Relaxed crystal structures

CaIn2P2 (R-3m), relaxed in r2SCAN:
{"group": "R-3m", "cell": {"a": 4.053, "c": 26.197}, "sites": [["Ca", "3a", 0, 0, 0], ["In", "6c", 0, 0, 0.4467], ["P", "6c", 0, 0, 0.2649]]}

CaSnP2 (I-42d), relaxed in r2SCAN:
{"group": "I-42d", "cell": {"a": 6.824, "c": 9.262}, "sites": [["Ca", "4a", 0, 0, 0], ["Sn", "4b", 0, 0, 0.5], ["P", "8d", 0.2929, 0.25, 0.125]]}

CaTl2P2 (P63/mmc), relaxed in r2SCAN:
{"group": "P6_3/mmc", "cell": {"a": 4.144, "c": 17.614}, "sites": [["Ca", "2a", 0, 0, 0], ["Tl", "4f", "2/3", "1/3", 0.1689], ["P", "4f", "1/3", "2/3", 0.099]]}

CaIn2P2 (P-3m1), relaxed in r2SCAN:
{"group": "P-3m1", "cell": {"a": 3.991, "c": 9.141}, "sites": [["Ca", "1a", 0, 0, 0], ["In", "2c", 0, 0, 0.348], ["P", "2d", "1/3", "2/3", 0.2097]]}

CaSn2P2 (R-3m), relaxed in r2SCAN:
{"group": "R-3m", "cell": {"a": 4.054, "c": 25.966}, "sites": [["Ca", "3a", 0, 0, 0], ["Sn", "6c", 0, 0, 0.2127], ["P", "6c", 0, 0, 0.4024]]}
